Relaxed structures from a DFT study of rutile TiO2; (001) film at -0.5% biaxial strain

They can include metastable forms, forms that only their symmetry keeps from distorting, and reference structures, such as a clean host or a free molecule. Many lattices were held, and may come from another functional. Learned potentials proposed many of the starting structures, and made any amorphous part.

A crystal, started in the rutile structure (TiO2), relaxed in PBEsol while clamped as a (001) film:
{"group": "P4_2/mnm", "cell": {"a": 4.57, "c": 2.948}, "sites": [["O", "4f", 0.1957, 0.1957, 0], ["Ti", "2b", 0, 0, 0.5]]}
